Relaxed surfaces of Hf3Cu4Si2 (P-62m)

Miller indices refer to the conventional cell with roughly a = 6.3 Å, c = 4.0 Å. A slab's termination, or an adsorbate's site, needn't be the most stable one. Unless it was free, the lattice is the bulk crystal's, which may come from another functional.

A (11-21) slab (20 Cu, 15 Hf and 10 Si atoms), relaxed in r2SCAN with the first 15 atoms held:
45
Lattice="7.4101 0 0 -0.5338 7.3908 0 0 0 26.069" pbc="T T F"
Cu 4.228 4.545 11.184
Cu 5.939 6.383 11.201
Si 3.171 0.754 12.412
Si 0.523 3.217 12.412
Hf 5.783 1.539 12.626
Hf 1.119 5.879 12.626
Cu 5.939 4.418 13.018
Cu 3.979 6.241 13.018
Hf 3.135 3.37 13.212
Cu 6.342 6.817 13.64
Cu 1.176 1.265 13.657
Si 5.285 3.026 14.869
Si 2.637 5.49 14.869
Hf 3.767 0.76 15.083
Hf 0.487 3.812 15.083
Si 5.938 3.626 7.411
Si 3.189 6.184 7.411
Hf 4.364 1.406 7.818
Hf 1.088 4.454 7.818
Cu 7.222 1.743 8.204
Cu 1.218 7.328 8.204
Hf 5.794 6.227 8.291
Cu 2.136 2.296 8.701
Cu 3.87 4.159 8.65
Si 5.83 0.943 9.968
Si 0.52 5.882 9.968
Hf 6.425 3.634 10.183
Hf 3.162 6.67 10.183
Cu 3.833 2.168 10.565
Cu 1.886 3.979 10.565
Hf 1.034 1.111 10.745
Cu 6.571 1.083 15.474
Cu 0.606 6.632 15.474
Hf 5.274 5.669 15.706
Cu 1.526 1.64 16.011
Cu 3.252 3.496 16.043
Si 5.205 0.382 17.535
Hf 5.83 2.989 17.498
Si 0.006 5.219 17.535
Hf 2.561 6.03 17.498
Cu 3.157 1.516 17.782
Cu 1.285 3.258 17.782
Hf 0.447 0.48 17.958
Cu 5.213 5.603 18.358
Cu 3.549 3.814 18.563

A (11-20) slab (16 Cu, 12 Hf and 8 Si atoms), relaxed in r2SCAN with the first 13 atoms held:
36
Lattice="3.958 0 0 0 10.8503 0 0 0 26.7147" pbc="T T F"
Hf 0 0 11.632
Si 1.979 1.808 12.178
Cu 0 5.425 12.178
Si 1.979 9.042 12.178
Cu 1.979 4.087 12.95
Cu 1.979 6.763 12.95
Cu 1.979 0 13.764
Hf 0 2.24 14.017
Hf 0 8.611 14.017
Hf 0 5.425 14.764
Cu 0 0 15.31
Si 1.979 3.617 15.31
Si 1.979 7.234 15.31
Cu 1.979 0 7.683
Hf 0 2.06 7.78
Hf 0 8.791 7.78
Hf 0 5.425 8.617
Si 1.979 3.579 8.856
Si 1.979 7.272 8.856
Cu 0 0 9.145
Cu 1.979 1.363 9.832
Cu 1.979 9.487 9.832
Cu 1.979 5.425 10.595
Hf 0 3.18 10.835
Hf 0 7.671 10.835
Cu 1.979 1.322 16.061
Cu 1.979 9.528 16.061
Cu 1.979 5.425 16.82
Hf 0 3.113 17.196
Hf 0 7.737 17.196
Hf 0 0 17.939
Si 1.979 1.78 18.484
Cu 0 5.425 18.46
Si 1.979 9.07 18.484
Cu 1.979 4.108 18.927
Cu 1.979 6.742 18.927

A (10-10) slab (12 Cu, 9 Hf and 6 Si atoms), relaxed in r2SCAN with the first 9 atoms held:
27
Lattice="3.958 0 0 0 6.2644 0 0 0 29.9372" pbc="T T F"
Cu 1.979 2.36 12.925
Si 1.979 0 13.395
Hf 0 4.425 13.827
Hf 0 1.293 14.772
Si 1.979 3.132 15.204
Cu 1.979 5.492 15.674
Cu 0 0 17.012
Cu 1.979 1.545 17.012
Hf 0 3.678 17.012
Cu 1.979 5.45 7.682
Si 1.979 3.083 7.89
Hf 0 1.348 8.427
Hf 0 4.403 9.257
Si 1.979 0.062 9.817
Cu 1.979 2.386 10.269
Hf 0 0.55 11.6
Cu 0 3.166 11.565
Cu 1.979 4.691 11.582
Cu 1.979 5.493 18.351
Si 1.979 3.132 18.843
Hf 0 1.29 19.226
Hf 0 4.431 20.21
Si 1.979 0.061 20.603
Cu 1.979 2.354 21.187
Hf 0 0.522 22.303
Cu 1.979 4.683 22.283
Cu 0 3.281 22.518

A (20-21) slab (40 Cu, 30 Hf and 20 Si atoms), relaxed in r2SCAN:
90
Lattice="6.2644 0 0 0 19.1934 0 0 0 26.1877" pbc="T T F"
Cu 4.825 1.605 7.799
Si 3.13 6.012 8.129
Si 6.233 15.558 8.109
Hf 4.979 17.939 8.322
Hf 1.867 8.368 8.395
Cu 6.193 3.402 8.516
Cu 3.007 12.926 8.503
Cu 0.745 0.957 8.653
Hf 2.585 3.355 8.679
Hf 5.652 12.925 8.727
Si 3.03 0.587 8.8
Cu 0.841 5.736 8.788
Cu 3.937 10.609 8.759
Cu 3.936 15.303 8.771
Si 0.01 10.246 8.86
Hf 1.804 17.374 9.023
Hf 4.967 7.85 9.057
Cu 4.729 4.992 9.697
Cu 1.575 14.531 9.679
Hf 4.962 2.011 10.393
Hf 1.834 11.601 10.406
Si 3.155 9.207 10.528
Si 0.008 18.781 10.479
Cu 0.781 4.161 10.824
Cu 3.893 18.543 10.85
Hf 2.611 6.567 10.89
Cu 6.26 6.58 10.883
Cu 0.778 8.968 10.92
Cu 3.895 13.753 10.853
Cu 3.1 16.15 10.866
Hf 5.711 16.133 10.864
Hf 1.881 1.451 11.203
Si 3.142 3.893 11.215
Si 0.006 13.476 11.232
Hf 5.025 11.042 11.281
Cu 4.726 8.175 12.016
Cu 1.578 17.761 11.969
Si 0.019 2.849 12.676
Hf 4.997 5.266 12.699
Si 3.136 12.442 12.707
Hf 1.851 14.854 12.696
Cu 3.145 0.204 13.053
Hf 5.722 0.197 13.068
Cu 3.918 2.589 13.071
Cu 0.786 7.404 13.117
Cu 0.013 9.789 13.135
Hf 2.59 9.796 13.12
Cu 0.777 12.18 13.104
Cu 3.909 17.006 13.084
Hf 1.865 4.726 13.489
Si 3.152 7.144 13.512
Hf 4.983 14.331 13.492
Si 0.004 16.744 13.481
Cu 1.594 1.818 14.172
Cu 4.711 11.425 14.219
Hf 1.893 18.144 14.906
Si 0.009 6.1 14.973
Hf 5.014 8.542 14.985
Si 3.138 15.71 14.956
Cu 3.91 1.025 15.267
Cu 3.128 3.413 15.305
Hf 5.743 3.425 15.297
Cu 0.761 10.643 15.338
Cu 6.232 13.036 15.322
Hf 2.578 13.052 15.324
Cu 0.763 15.433 15.335
Cu 3.913 5.832 15.363
Si 0.023 0.786 15.66
Si 3.141 10.405 15.709
Hf 1.83 7.981 15.794
Hf 4.966 17.585 15.782
Cu 1.597 5.001 16.491
Cu 4.707 14.655 16.508
Hf 1.834 2.143 17.131
Hf 4.937 11.812 17.165
Si 3.142 18.94 17.328
Cu 3.973 4.257 17.4
Si 6.162 9.405 17.388
Cu 0.804 13.883 17.417
Cu 0.804 18.577 17.428
Hf 5.717 6.638 17.509
Cu 3.877 9.035 17.535
Hf 2.52 16.261 17.46
Cu 3.06 6.591 17.671
Cu 6.139 16.26 17.685
Hf 4.999 1.624 17.793
Hf 1.847 11.246 17.866
Si 6.262 3.981 18.058
Si 3.101 13.628 18.079
Cu 1.693 8.388 18.388

A (21-30) slab (20 Cu, 15 Hf and 10 Si atoms), relaxed in r2SCAN with the first 14 atoms held:
45
Lattice="3.958 0 0 0 16.5742 0 0 0 24.5691" pbc="T T F"
Cu 1.979 4.751 10.562
Hf 0 9.395 10.754
Si 1.979 15.39 10.918
Cu 0 11.839 11.601
Hf 0 3.139 11.958
Cu 1.979 0.892 12.134
Hf 0 6.408 12.09
Cu 1.979 13.299 12.107
Si 1.979 8.287 12.285
Cu 1.979 10.671 12.613
Hf 0 15.314 12.805
Si 1.979 4.735 12.968
Cu 0 1.184 13.652
Hf 0 9.058 14.009
Cu 0 16.502 7.539
Hf 0 7.683 7.961
Hf 0 11.185 8.098
Si 1.979 12.999 8.078
Cu 1.979 1.299 8.155
Cu 1.979 5.645 8.208
Cu 1.979 15.374 8.556
Hf 0 3.477 8.668
Si 1.979 9.39 8.732
Cu 0 5.853 9.618
Hf 0 13.77 9.799
Hf 0 0.5 10.004
Cu 1.979 7.386 10.077
Cu 1.979 11.498 10.082
Si 1.979 2.427 10.214
Cu 1.979 2.617 14.123
Hf 0 12.34 14.068
Cu 1.979 6.832 14.153
Si 1.979 14.233 14.364
Cu 1.979 0.006 14.605
Hf 0 4.637 14.921
Si 1.979 10.687 14.996
Cu 0 7.191 15.885
Cu 1.979 8.591 16.033
Hf 0 1.603 16.24
Cu 1.979 12.707 16.209
Hf 0 14.817 16.201
Si 1.979 3.48 16.406
Cu 1.979 5.864 16.423
Hf 0 10.996 16.758
Si 1.979 16.468 16.974

A (21-31) slab (24 Cu, 18 Hf and 12 Si atoms), relaxed in r2SCAN with the first 22 atoms held:
54
Lattice="7.4101 0 0 1.5803 9.9704 0 0 0 25.6207" pbc="T T F"
Cu 5.939 5.944 10.826
Cu 6.342 8.422 10.838
Si 3.171 2.243 11.141
Hf 5.783 3.057 11.155
Hf 3.135 4.976 11.272
Hf 1.653 0.1 11.907
Cu 4.513 0.548 12.197
Cu 1.176 3.045 12.222
Si 2.637 7.438 12.355
Cu 8.053 8.751 12.647
Cu 6.876 1.259 12.659
Si 5.285 5.05 12.962
Hf 7.897 5.865 12.976
Hf 5.249 7.783 13.093
Hf 3.767 2.907 13.728
Cu 6.627 3.355 14.018
Cu 3.291 5.852 14.042
Si 3.171 0.275 14.176
Cu 1.176 1.588 14.467
Cu 1.58 4.067 14.479
Si 7.4 7.858 14.783
Hf 2.601 8.672 14.797
Si 8.006 6.588 7.422
Hf 3.14 7.397 7.707
Hf 7.847 9.217 7.845
Hf 6.444 4.555 8.368
Si 5.8 1.869 8.519
Cu 5.917 7.398 8.545
Cu 1.882 4.938 8.628
Cu 3.822 3.158 9.05
Cu 4.217 5.574 9.016
Si 2.677 9.473 9.26
Hf 3.725 0.276 9.359
Hf 1.012 2.222 9.437
Hf 8.554 7.284 10.125
Cu 6.495 0.28 10.405
Cu 3.987 7.734 10.368
Si 7.925 4.626 10.557
Hf 5.815 0.642 14.917
Hf 5.85 5.714 15.594
Cu 1.298 6.104 15.818
Cu 5.398 8.626 15.783
Si 5.255 3.129 16.11
Cu 3.256 4.353 16.142
Cu 3.53 6.783 16.453
Hf 3.13 1.5 16.568
Hf 7.848 3.47 16.704
Si 0.557 0.721 16.81
Hf 8.026 8.394 17.306
Cu 3.542 8.946 17.435
Cu 5.812 1.289 17.507
Si 7.442 5.829 17.897
Cu 5.515 7.234 17.861
Cu 5.775 9.621 18.137

A (30-31) slab (28 Cu, 21 Hf and 14 Si atoms), relaxed in r2SCAN with the first 23 atoms held:
63
Lattice="6.2644 0 0 3.1322 13.0547 0 0 0 26.1215" pbc="T T F"
Hf 4.971 2.669 11.182
Cu 7.037 4.844 11.185
Si 6.264 0.297 11.612
Si 3.132 4.649 11.612
Cu 4.719 9 11.612
Cu 3.905 0.102 12.04
Hf 1.839 2.276 12.042
Cu 6.264 10.8 12.435
Hf 8.851 10.8 12.435
Hf 4.971 6.269 12.827
Cu 7.037 8.444 12.829
Si 6.264 3.897 13.257
Si 3.132 8.249 13.257
Cu 4.719 12.6 13.257
Cu 3.905 3.702 13.684
Hf 1.839 5.876 13.687
Cu 3.132 1.346 14.079
Hf 5.719 1.346 14.079
Hf 4.971 9.869 14.472
Cu 7.037 12.044 14.474
Cu 1.587 3.146 14.902
Si 6.264 7.497 14.902
Si 3.132 11.849 14.902
Cu 6.116 0.003 7.442
Hf 5.675 12.962 7.692
Cu 3.917 10.809 8.013
Hf 8.114 8.529 8.05
Si 3.118 6.163 8.186
Si 6.241 10.438 8.192
Cu 4.734 1.685 8.497
Hf 4.948 8.123 8.788
Cu 7.094 5.983 8.887
Cu 6.14 3.624 9.041
Hf 2.591 3.664 9.198
Cu 0.77 1.3 9.505
Hf 8.064 12.084 9.485
Cu 4.719 5.452 9.912
Si 3.069 1.067 9.991
Si 3.136 9.749 9.992
Cu 7.024 9.572 10.419
Hf 4.997 11.71 10.425
Hf 2.596 7.214 10.793
Cu 6.251 7.213 10.799
Cu 3.896 7.297 15.33
Hf 8.094 9.471 15.376
Cu 3.113 4.925 15.709
Hf 5.731 4.934 15.71
Cu 3.883 2.572 16.087
Hf 1.863 0.408 16.156
Si 6.213 2.392 16.49
Cu 7.849 6.694 16.594
Si 6.18 11.104 16.648
Cu 3.883 10.835 16.944
Hf 4.936 0.015 16.986
Hf 5.705 8.456 17.31
Cu 3.068 8.447 17.477
Cu 3.958 6.121 17.626
Hf 1.822 4.009 17.728
Cu 7.953 10.308 17.87
Si 3.168 1.653 18.303
Si 6.259 5.969 18.324
Cu 0.823 1.536 18.432
Hf 4.937 3.627 18.46
